Relaxed structures from a DFT study of a regular O atom near the interface of amorphous Al2O3 on amorphous InGaZnO4

They can include metastable forms and reference structures, such as a clean host or a free molecule. Learned potentials proposed many of the starting structures, and made any amorphous part.

A reaction's end (Al52Ga20HIn20O158Zn20, charge +1), relaxed in r2SCAN:
271
Lattice="11 0 0 0 11 0 0 0 25.6374" pbc="T T T"
O 7.569 9.498 0.25
Ga 8.267 3.664 0.283
O 0.204 10.053 0.301
In 2.577 3.955 0.513
Zn 3.506 0.462 0.564
Zn 6.859 0.254 0.666
O 5.687 7.207 0.664
O 9.01 5.229 1.045
Ga 5.668 5.311 1.082
In 3.56 7.548 1.088
O 1.343 7.756 1.107
In 9.383 9.09 1.13
O 5.781 3.181 1.187
In 10.962 6.109 1.152
O 3.813 5.419 1.306
O 3.024 2.127 1.488
O 3.292 9.788 1.565
O 8.949 2.572 1.666
Zn 10.846 2.816 1.65
Zn 1.418 9.689 1.871
O 0.904 4.381 2.154
O 5.711 0.24 2.279
O 0.616 1.084 2.292
O 9.63 7.468 2.525
Ga 5.563 2.037 2.558
O 8.83 10.578 2.594
O 6.39 5.554 2.858
Zn 8.431 5.712 2.881
Ga 2.246 1.757 3.11
O 4.34 7.723 3.102
Ga 10.368 0.245 3.345
O 0.387 9.633 3.539
In 4.287 9.893 3.456
Zn 8.677 2.778 3.563
O 1.086 6.649 3.626
O 4.282 2.782 3.666
O 6.903 1.997 3.906
Ga 1.348 4.807 3.945
Zn 5.005 4.672 3.985
Ga 10.739 7.869 3.971
O 2.859 0.325 4.096
O 9.257 4.472 4.22
Zn 2.89 7.101 4.269
In 6.077 7.356 4.328
In 7.476 10.885 4.299
O 1.583 2.94 4.353
O 3.208 5.178 4.548
O 6.025 9.453 4.523
H 4.159 2.367 4.575
O 9.898 1.441 4.658
O 7.963 6.941 5.055
Zn 1.624 10.109 5.059
O 3.013 8.801 5.152
O 6.247 4.234 5.496
O 8.868 10.006 5.618
Ga 6.079 2.418 5.678
Zn 0.107 2.872 5.676
O 10.732 8.005 5.761
O 0.857 4.829 5.878
In 8.327 5.04 5.967
O 4.272 2.189 6.139
O 5.101 6.772 6.131
O 7.074 1.001 6.22
In 2.836 3.909 6.255
In 9.78 0.479 6.749
In 8.79 8.194 6.706
O 0.856 10.69 6.733
Zn 0.383 6.459 6.76
In 3.957 8.266 6.944
Zn 2.92 0.899 6.995
O 1.612 2.436 7.155
O 9.823 2.586 7.166
O 4.285 10.378 7.309
Zn 5.677 5.346 7.39
O 9.479 6.219 7.406
O 1.837 7.621 7.615
O 7.465 4.399 7.786
O 7.074 8.759 7.83
In 6.486 10.789 7.802
O 4.056 4.317 7.891
Ga 0.877 9.228 7.877
O 8.512 0.364 8.466
O 10.178 8.878 8.501
In 8.118 2.545 8.571
O 6.064 1.896 8.657
Ga 4.407 2.706 8.701
In 0.322 3.038 8.779
Zn 8.579 5.5 9.036
O 3.375 1.157 9.057
O 4.256 8.297 9.058
Ga 3.928 10.184 9.209
O 5.929 6.052 9.28
O 2.019 9.746 9.319
O -0.001 1.098 9.497
Zn 2.289 7.568 9.583
O 9.503 3.842 9.669
In 6.349 8.101 9.677
O 5.71 10.395 9.873
Zn 1.708 0.52 10.041
O 1.702 3.949 10.021
Ga 10.001 7.936 10.106
O 8.337 7.062 10.23
Ga 4.745 5.297 10.435
O 0.509 6.96 10.409
In 9.427 0.192 10.458
O 4.514 3.447 10.46
Zn 6.087 1.286 10.585
O 7.977 1.722 10.676
O 3.233 6.401 10.788
Ga 2.833 3.064 11.25
O 9.756 9.35 11.322
In 1.187 5.377 11.636
O 2.188 1.415 11.653
In 9.194 3.046 11.71
O 3.415 9.354 11.802
Zn 7.557 6.367 12.006
Ga 4.244 7.524 11.988
O 5.934 8.469 11.974
O 5.459 5.938 12.078
O 5.197 1.22 12.256
O 0.021 3.649 12.302
Zn 5.028 10.32 12.372
O 10.085 1.006 12.508
O 8.135 4.639 12.459
O 2.791 4.262 12.613
Ga 0.893 1.27 12.933
Ga 9.815 8.95 13.141
O 8.323 7.777 13.271
Ga 2.29 9.117 13.277
O 0.554 8.289 13.424
Zn 4.351 4.895 13.462
O 3.248 7.361 13.498
O 0.494 5.649 13.646
Ga 5.956 2.025 13.68
O 7.817 2.201 13.754
Ga 6.702 8.455 13.802
O 1.519 10.765 13.811
O 5.877 3.827 14.013
Al 0.054 4.009 14.106
Al 7.733 4.088 14.085
O 6.265 10.211 14.06
O 0.788 2.385 14.355
O 9.519 9.984 14.626
Al 0.627 7.011 14.667
In 9.328 1.097 14.771
O 9.409 3.824 14.867
O 7.445 5.61 15.054
O 3.116 9.269 15.066
O 5.714 7.628 15.227
O 4.117 5.715 15.341
Al 3.633 7.537 15.312
O 5.322 1.464 15.365
Al 1.932 10.481 15.546
O 1.972 6.793 15.736
O 10.212 7.285 15.66
Al 6.185 10.947 15.665
O 3.051 3.404 15.768
Al 5.81 5.732 15.841
O 0.674 4.271 16.001
Al 8.645 6.525 16.035
Al 1.382 2.522 16.064
Al 2.45 5.06 16.059
O 7.824 0.345 16.209
Al 9.829 9.023 16.155
O 2.233 1.006 16.274
O 8.156 8.273 16.326
O 0.509 9.695 16.316
Al 4.587 2.787 16.371
O 10.498 1.893 16.522
Al 9.763 3.591 16.682
O 5.72 4.132 16.771
O 5.527 9.77 16.787
Al 6.502 8.24 16.931
O 8.041 2.853 17.25
O 8.908 5.183 17.2
O 3.939 7.687 17.282
O 6.619 6.416 17.386
Al 7.247 4.374 17.631
O 2.749 10.205 17.716
Al 7.872 1.189 17.756
O 2.499 5.221 17.835
Al 4.188 9.329 17.835
O 4.271 1.969 17.887
O 1.526 2.603 18.029
Al 1.018 9.617 18.015
Al 2.628 1.076 18.107
Al 2.706 6.892 18.313
O 10.133 9.11 18.39
O 10.307 3.546 18.492
O 1.354 7.987 18.541
O 6.456 0.566 18.62
Al 10.857 1.804 18.589
Al 1.137 4.321 18.637
O 9.289 0.834 18.736
O 6.74 8.535 18.707
O 0.843 0.217 18.785
O 0.107 5.776 18.864
Al 9.444 5.083 19.21
Al 7.194 6.822 19.153
Al 10.689 7.465 19.238
O 7.454 4.79 19.341
O 8.935 6.879 19.334
Al 5.089 1.558 19.425
O 4.547 9.369 19.624
Al 9.447 10.292 19.562
Al 6.368 10.007 19.767
O 3.329 0.924 19.858
O 3.421 6.763 19.934
O 1.841 4.261 20.341
O 0.423 1.919 20.407
O 5.933 2.866 20.4
O 5.931 6.437 20.353
O 7.987 10.178 20.477
Al 0.953 0.205 20.658
Al 4.813 7.792 20.74
Al 6.125 4.676 20.786
O 2.071 9.781 20.837
O 5.573 0.404 20.856
O 9.755 4.738 20.943
Al 3.75 10.506 20.894
O 0.111 7.502 20.973
O 10.449 10.31 20.971
Al 2.916 5.495 21.052
Al 1.253 3.004 21.455
O 6.156 8.835 21.465
O 4.35 4.609 21.631
Al 6.543 1.737 21.737
Al 0.026 5.807 21.816
Al 1.666 8.176 21.759
O 3.586 8.218 22.016
Al 7.581 9.622 22.1
O 8.207 2.354 22.16
O 1.79 6.277 22.165
O 7.163 4.872 22.305
O 2.675 2.453 22.446
Al 8.845 4.18 22.38
O 0.951 0.465 22.492
O 0.383 3.921 22.652
Al 10.552 10.167 22.743
O 3.88 10.921 22.7
Al 4.108 3.389 22.894
O 9.037 9.027 22.917
O 7.048 0.143 23.016
O 5.577 2.409 23.093
O 9.784 5.952 23.107
Al 2.47 0.835 23.197
O 0.747 8.875 23.267
O 5.018 6.448 23.632
Al 4.137 7.916 23.644
Al 8.514 1.578 23.746
Al 6.566 5.754 23.735
Al 5.361 10.839 23.689
Al 9.258 7.46 23.782
O 9.892 0.448 24
O 9.221 3.508 24.158
O 7.571 7.158 24.232
O 5.37 9.141 24.234
Al 0.004 3.841 24.338
O 4.023 3.492 24.659
O 2.101 0.511 24.845
O 2.81 8.083 24.765
Al 5.659 2.656 25.018
Al 1.022 8.435 25.015
Al 0.356 0.679 25.122
O 6.651 4.586 25.119
O 5.151 0.81 25.167
O 7.449 1.925 25.154
O 0.953 5.022 25.217
O 10.251 7.729 25.239
Al 6.551 8.238 25.215
O 0.333 2.426 25.375

A reaction's end (Al52Ga20HIn20O158Zn20, charge +1), relaxed in r2SCAN:
271
Lattice="11 0 0 0 11 0 0 0 25.6374" pbc="T T T"
O 7.596 9.48 0.23
Ga 8.286 3.743 0.305
O 0.282 9.92 0.261
In 2.583 3.962 0.459
Zn 6.927 0.245 0.602
Zn 3.556 0.505 0.623
O 5.713 7.201 0.648
O 5.902 3.222 1.141
Ga 5.719 5.316 1.058
O 8.986 5.309 1.092
In 10.954 6.141 1.144
In 3.59 7.503 1.075
O 1.402 7.71 1.124
In 9.423 9.081 1.078
O 3.862 5.377 1.312
O 3.092 2.188 1.553
O 9.058 2.638 1.605
Zn 10.963 2.893 1.62
O 3.358 9.806 1.591
O 0.427 0.98 1.763
Zn 1.483 9.616 1.838
O 0.927 4.46 2.166
O 5.858 0.249 2.299
Ga 5.845 2.071 2.503
O 9.691 7.525 2.552
O 8.868 10.545 2.555
O 6.429 5.56 2.851
Zn 8.475 5.79 2.951
Ga 10.436 0.295 3.139
O 4.352 7.689 3.089
Ga 2.883 2.028 3.333
In 4.362 9.864 3.44
Zn 8.877 2.832 3.509
O 0.483 9.726 3.53
O 1.12 6.716 3.71
O 7.168 2.028 3.822
O 4.647 2.702 3.776
Zn 5.011 4.686 3.917
Ga 1.356 4.864 3.938
Ga 10.797 7.969 3.981
O 3.054 0.403 4.18
In 7.493 10.869 4.207
O 1.686 2.962 4.334
O 9.344 4.511 4.257
Zn 2.936 7.108 4.294
In 6.075 7.31 4.322
O 10.104 1.442 4.541
O 3.227 5.155 4.527
O 6.085 9.388 4.479
O 7.964 6.891 5.039
Zn 1.712 10.202 5.023
O 3.047 8.836 5.133
Ga 5.9 2.394 5.374
H 3.819 1.329 5.498
O 6.196 4.201 5.503
Zn 0.078 2.907 5.621
O 8.839 10.049 5.614
O 0.844 4.821 5.84
O 10.719 8.07 5.784
O 6.738 0.911 6.024
In 8.293 4.981 5.969
O 5.067 6.763 6.13
O 4.088 1.992 6.185
In 2.788 3.854 6.209
In 9.805 0.496 6.699
Zn 0.332 6.45 6.707
In 8.741 8.202 6.67
O 0.893 10.686 6.732
In 3.937 8.265 6.952
O 9.729 2.595 7.081
O 1.492 2.465 7.166
Zn 2.57 0.803 7.309
Zn 5.632 5.302 7.366
O 9.454 6.216 7.384
O 4.159 10.359 7.378
O 1.814 7.583 7.587
In 6.388 10.788 7.718
O 4.054 4.18 7.797
O 7.428 4.411 7.8
O 7.009 8.753 7.78
Ga 0.83 9.167 7.827
O 8.441 0.382 8.355
In 8.046 2.537 8.53
O 10.127 8.887 8.473
O 6.012 1.846 8.655
Ga 4.368 2.653 8.75
In 0.248 3.041 8.789
Zn 8.566 5.491 9.021
O 4.202 8.253 9.085
O 3.304 1.137 9.155
O 5.847 6.034 9.256
O 1.945 9.71 9.309
Ga 3.88 10.124 9.277
O 10.976 1.048 9.401
Zn 2.237 7.525 9.563
In 6.313 8.083 9.641
O 9.451 3.809 9.654
O 5.692 10.347 9.844
O 1.662 3.923 10.018
Zn 1.619 0.433 10.134
Ga 9.959 7.919 10.066
O 8.287 7.055 10.2
In 9.387 0.166 10.362
O 0.451 6.921 10.364
O 4.459 3.449 10.462
Ga 4.703 5.292 10.453
Zn 6.084 1.197 10.578
O 7.956 1.685 10.633
O 3.177 6.387 10.804
Ga 2.782 3.039 11.258
O 9.732 9.345 11.266
In 1.148 5.359 11.623
O 2.137 1.392 11.677
In 9.151 2.998 11.719
O 3.371 9.382 11.788
Zn 7.528 6.361 12
Ga 4.208 7.53 11.978
O 5.887 8.476 11.982
O 5.425 5.941 12.077
O 5.179 1.212 12.245
O 10.976 3.639 12.289
O 8.112 4.629 12.434
Zn 4.986 10.318 12.416
O 10.065 0.985 12.45
O 2.759 4.245 12.614
Ga 0.848 1.238 12.96
Ga 9.79 8.958 13.084
O 8.293 7.794 13.23
Ga 2.262 9.127 13.29
O 0.523 8.287 13.394
Zn 4.321 4.879 13.466
O 3.225 7.383 13.492
O 0.459 5.643 13.621
Ga 5.936 2.022 13.672
O 7.803 2.193 13.716
Ga 6.674 8.459 13.794
O 1.482 10.754 13.856
O 5.865 3.825 13.994
Al 0.03 4.001 14.094
Al 7.716 4.094 14.069
O 6.241 10.218 14.07
O 0.769 2.383 14.35
Al 0.602 7.004 14.638
O 9.498 10.004 14.561
In 9.3 1.117 14.785
O 9.385 3.798 14.855
O 7.434 5.62 15.032
O 3.092 9.267 15.075
O 5.704 7.637 15.226
O 4.106 5.72 15.329
Al 3.613 7.539 15.313
O 5.318 1.475 15.368
O 10.176 7.286 15.615
Al 1.915 10.468 15.603
O 1.947 6.787 15.707
Al 6.171 10.954 15.68
O 3.043 3.407 15.768
Al 5.801 5.743 15.835
O 0.656 4.27 15.98
Al 8.613 6.533 16.05
Al 1.369 2.521 16.064
Al 2.43 5.061 16.052
Al 9.803 9.031 16.053
O 7.82 0.337 16.215
O 2.228 1.014 16.283
O 8.15 8.301 16.32
O 0.45 9.704 16.348
Al 4.574 2.788 16.387
O 10.489 1.889 16.515
Al 9.759 3.585 16.678
O 5.715 4.141 16.762
O 5.504 9.776 16.793
Al 6.493 8.257 16.936
O 8.036 2.836 17.241
O 8.903 5.173 17.181
O 3.928 7.684 17.274
O 6.642 6.428 17.362
Al 7.248 4.356 17.622
O 2.712 10.193 17.693
Al 7.876 1.175 17.775
O 2.489 5.225 17.823
Al 4.163 9.329 17.844
O 4.272 1.97 17.907
O 1.518 2.611 18.029
Al 2.616 1.077 18.127
Al 0.971 9.614 18.06
Al 2.706 6.889 18.321
O 10.301 3.547 18.486
O 1.355 7.975 18.538
O 10.166 9.124 18.53
O 6.457 0.555 18.628
Al 10.858 1.812 18.619
Al 1.142 4.324 18.651
O 6.733 8.531 18.709
O 0.848 0.234 18.811
O 9.293 0.843 18.763
O 0.11 5.774 18.881
Al 9.445 5.08 19.206
Al 7.193 6.82 19.15
O 7.455 4.776 19.326
O 8.933 6.867 19.317
Al 10.685 7.469 19.261
Al 5.098 1.545 19.453
O 4.534 9.365 19.625
Al 9.46 10.322 19.644
Al 6.362 9.996 19.786
O 3.32 0.921 19.87
O 3.439 6.756 19.93
O 1.872 4.259 20.339
O 5.934 6.416 20.343
O 0.433 1.946 20.424
O 5.984 2.827 20.432
O 7.975 10.194 20.5
Al 0.955 0.226 20.698
Al 4.825 7.787 20.734
Al 6.146 4.649 20.778
O 2.053 9.784 20.837
O 5.551 0.38 20.864
O 9.764 4.738 20.932
Al 3.739 10.504 20.926
O 0.101 7.504 20.991
Al 2.94 5.496 21.053
O 10.431 10.387 21.07
Al 1.287 3.011 21.469
O 6.182 8.803 21.455
O 4.373 4.595 21.621
Al 6.6 1.678 21.794
Al 0.047 5.808 21.804
Al 1.656 8.195 21.764
O 3.598 8.25 22.005
Al 7.586 9.625 22.125
O 8.269 2.355 22.231
O 1.812 6.296 22.151
O 7.188 4.872 22.287
Al 8.872 4.208 22.379
O 0.984 0.503 22.512
O 2.687 2.475 22.493
O 0.419 3.983 22.628
O 3.853 10.944 22.74
Al 4.143 3.386 22.896
Al 10.602 10.26 22.859
O 6.985 0.117 22.987
O 9.057 9.091 22.981
O 5.612 2.417 23.102
O 9.786 5.957 23.089
Al 2.456 0.868 23.289
O 0.766 8.883 23.273
O 5.027 6.454 23.602
Al 4.146 7.923 23.629
Al 6.584 5.778 23.694
Al 5.344 10.838 23.703
Al 8.713 1.731 23.849
Al 9.282 7.481 23.76
O 10 0.534 24.186
O 9.308 3.549 24.199
O 7.583 7.182 24.185
O 5.367 9.141 24.243
Al 0.092 3.938 24.323
O 4.073 3.497 24.664
O 2.836 8.064 24.768
O 2.133 0.526 24.946
Al 5.72 2.657 24.987
Al 1.051 8.409 25.006
O 6.705 4.628 25.08
O 5.194 0.821 25.192
O 7.504 1.95 25.15
O 1.002 5.151 25.199
O 10.272 7.676 25.23
Al 6.566 8.237 25.193
O 0.572 2.579 25.343
Al 0.44 0.747 25.509

A reaction's end (Al52Ga20HIn20O158Zn20, charge +1), relaxed in r2SCAN:
271
Lattice="11 0 0 0 11 0 0 0 25.6374" pbc="T T T"
Ga 8.282 3.667 0.255
O 7.559 9.501 0.265
O 0.229 10.039 0.282
In 2.594 3.917 0.547
Zn 3.583 0.429 0.614
Zn 6.85 0.261 0.688
O 5.69 7.186 0.657
O 9.036 5.218 1.043
Ga 5.675 5.292 1.094
In 10.975 6.096 1.145
In 3.57 7.526 1.086
O 1.35 7.725 1.096
In 9.384 9.09 1.122
O 5.764 3.211 1.176
O 3.816 5.4 1.328
O 8.94 2.571 1.641
Zn 10.807 2.845 1.632
O 3.266 9.749 1.574
O 3.193 2.119 1.676
Zn 1.401 9.62 1.864
O 5.551 0.259 2.189
O 0.548 1.061 2.23
O 0.934 4.343 2.159
Ga 5.441 2.05 2.512
O 9.645 7.459 2.516
O 8.807 10.564 2.598
O 6.429 5.577 2.855
Zn 8.457 5.707 2.882
Ga 2.109 1.606 3.082
O 4.362 7.703 3.098
Ga 10.334 0.222 3.358
Zn 8.626 2.794 3.54
O 0.378 9.625 3.528
In 4.275 9.875 3.454
O 1.114 6.632 3.612
O 6.903 1.965 3.783
Ga 1.409 4.785 3.932
O 4.566 2.807 3.992
Ga 10.753 7.841 3.96
O 2.834 0.289 4.118
Zn 5.094 4.81 4.087
H 3.606 2.808 4.174
O 9.26 4.459 4.219
O 1.753 2.91 4.336
Zn 2.922 7.082 4.269
In 6.132 7.402 4.312
In 7.474 10.938 4.342
O 6.052 9.471 4.454
O 3.241 5.16 4.585
O 9.969 1.47 4.65
O 7.993 6.942 5.065
O 3.029 8.778 5.145
Zn 1.608 10.04 5.071
Ga 5.821 2.411 5.55
O 6.274 4.212 5.544
Zn 0.121 2.884 5.649
O 10.742 8.031 5.744
O 8.889 10.079 5.654
O 0.846 4.831 5.821
In 8.329 5.009 5.982
O 6.811 0.986 6.122
O 5.119 6.786 6.093
In 2.798 4.021 6.401
O 4.196 2.306 6.566
Zn 0.365 6.465 6.744
In 8.788 8.222 6.704
In 9.842 0.511 6.817
O 0.91 10.699 6.751
In 3.974 8.267 6.951
Zn 2.786 0.892 7.06
O 9.759 2.63 7.136
O 1.516 2.496 7.157
O 4.231 10.375 7.319
Zn 5.691 5.387 7.402
O 9.49 6.227 7.396
O 1.831 7.605 7.598
O 7.458 4.451 7.823
O 7.05 8.787 7.806
In 6.435 10.823 7.793
Ga 0.882 9.212 7.886
O 4.018 4.497 8.017
O 8.461 0.394 8.429
Ga 4.402 2.701 8.541
O 10.169 8.888 8.479
In 8.075 2.575 8.566
O 6.065 1.893 8.671
In 0.258 3.057 8.793
Zn 8.576 5.533 9.045
O 3.333 1.152 9.077
O 4.234 8.3 9.062
Ga 3.896 10.193 9.226
O 5.94 6.098 9.287
O 1.984 9.725 9.34
O 10.949 1.057 9.383
Zn 2.277 7.559 9.579
O 9.473 3.852 9.681
In 6.339 8.138 9.672
O 5.683 10.404 9.889
Zn 1.65 0.519 10.019
O 1.68 3.93 10.005
Ga 10.002 7.945 10.096
O 8.333 7.092 10.223
Ga 4.707 5.274 10.349
In 9.387 0.209 10.441
O 4.522 3.408 10.384
O 0.494 6.947 10.393
Zn 6.022 1.366 10.58
O 7.949 1.732 10.678
O 3.207 6.38 10.774
Ga 2.858 3.029 11.186
O 9.76 9.369 11.297
O 2.148 1.409 11.621
In 1.2 5.351 11.62
In 9.163 3.05 11.723
O 3.422 9.344 11.785
O 5.43 5.911 12.029
Zn 7.51 6.37 11.976
Ga 4.238 7.496 11.97
O 5.932 8.449 11.975
O 5.18 1.224 12.269
O 10.993 3.658 12.3
Zn 5.049 10.315 12.324
O 10.081 1.012 12.477
O 8.123 4.659 12.463
O 2.808 4.213 12.569
Ga 0.885 1.274 12.925
Ga 9.814 8.948 13.111
O 8.321 7.78 13.253
Ga 2.299 9.125 13.262
Zn 4.35 4.875 13.429
O 0.555 8.291 13.404
O 3.247 7.366 13.489
O 0.551 5.635 13.644
Ga 5.958 2.027 13.682
O 7.823 2.211 13.75
Ga 6.703 8.459 13.796
O 1.514 10.768 13.805
O 5.877 3.829 14.02
Al 0.051 4.012 14.1
Al 7.73 4.102 14.086
O 6.274 10.216 14.053
O 0.771 2.381 14.353
Al 0.644 7.014 14.646
O 9.521 9.993 14.593
In 9.333 1.107 14.767
O 9.409 3.84 14.868
O 7.443 5.617 15.06
O 3.107 9.27 15.064
O 5.718 7.634 15.226
O 4.115 5.715 15.324
Al 3.634 7.54 15.302
O 5.333 1.468 15.371
Al 1.921 10.481 15.54
O 10.213 7.286 15.623
O 1.973 6.8 15.738
Al 6.195 10.949 15.66
O 3.048 3.402 15.765
Al 5.805 5.737 15.839
O 0.672 4.27 16.007
Al 8.652 6.527 16.029
Al 1.378 2.521 16.063
Al 2.451 5.063 16.05
Al 9.829 9.025 16.101
O 7.836 0.347 16.208
O 2.225 1.004 16.276
O 8.168 8.277 16.327
O 0.493 9.703 16.323
Al 4.588 2.792 16.369
O 10.496 1.898 16.524
Al 9.77 3.599 16.683
O 5.718 4.14 16.775
O 5.533 9.777 16.786
Al 6.508 8.245 16.93
O 8.044 2.861 17.25
O 8.917 5.192 17.201
O 3.948 7.693 17.277
O 6.623 6.422 17.387
Al 7.251 4.384 17.628
O 2.746 10.206 17.722
Al 7.883 1.195 17.756
O 2.505 5.224 17.828
Al 4.19 9.336 17.831
O 4.271 1.969 17.885
O 1.529 2.604 18.034
Al 1.009 9.621 18.027
Al 2.628 1.075 18.109
Al 2.713 6.897 18.303
O 10.156 9.117 18.442
O 10.313 3.55 18.498
O 1.363 7.988 18.541
O 6.465 0.574 18.623
Al 10.865 1.81 18.603
Al 1.145 4.327 18.634
O 9.295 0.845 18.749
O 6.748 8.542 18.707
O 0.848 0.224 18.804
O 0.115 5.78 18.877
Al 9.451 5.087 19.218
Al 7.204 6.83 19.151
Al 10.696 7.472 19.247
O 7.46 4.796 19.341
O 8.943 6.88 19.343
Al 5.094 1.565 19.421
O 4.556 9.381 19.625
Al 9.465 10.307 19.584
Al 6.379 10.018 19.764
O 3.339 0.93 19.862
O 3.435 6.771 19.925
O 1.86 4.266 20.334
O 0.437 1.925 20.431
O 5.936 2.879 20.392
O 5.943 6.449 20.357
O 7.995 10.181 20.481
Al 0.964 0.216 20.686
Al 4.822 7.803 20.735
Al 6.136 4.688 20.782
O 5.587 0.418 20.864
O 2.078 9.79 20.851
Al 3.757 10.514 20.899
O 9.765 4.734 20.951
Al 2.929 5.505 21.042
O 0.116 7.509 20.982
O 10.452 10.342 21.006
Al 1.278 3.018 21.457
O 6.16 8.846 21.476
O 4.358 4.62 21.632
Al 6.543 1.762 21.728
Al 0.038 5.809 21.819
Al 1.675 8.179 21.759
O 3.595 8.22 22.015
Al 7.595 9.623 22.101
O 8.212 2.351 22.168
O 1.804 6.283 22.159
O 7.177 4.876 22.302
Al 8.853 4.173 22.385
O 0.975 0.459 22.542
O 2.692 2.454 22.451
O 0.418 3.94 22.654
O 3.893 10.923 22.706
Al 10.564 10.169 22.768
Al 4.111 3.406 22.899
O 9.045 9.031 22.929
O 7.071 0.143 23.032
O 5.59 2.441 23.09
O 9.8 5.957 23.113
Al 2.5 0.848 23.233
O 0.755 8.866 23.271
O 5.025 6.441 23.632
Al 4.144 7.909 23.641
Al 8.494 1.534 23.739
Al 6.577 5.756 23.732
Al 5.377 10.828 23.686
Al 9.266 7.46 23.783
O 9.902 0.449 24.025
O 9.249 3.514 24.158
O 7.578 7.16 24.235
O 5.374 9.136 24.242
Al 0.032 3.848 24.336
O 4.013 3.476 24.671
O 2.82 8.073 24.765
O 2.155 0.559 24.901
Al 5.673 2.665 25.005
Al 1.03 8.419 25.008
Al 0.39 0.682 25.129
O 5.163 0.821 25.143
O 6.667 4.582 25.109
O 7.452 1.929 25.151
O 0.984 5.016 25.232
O 10.253 7.727 25.243
Al 6.554 8.232 25.221
O 0.384 2.438 25.383
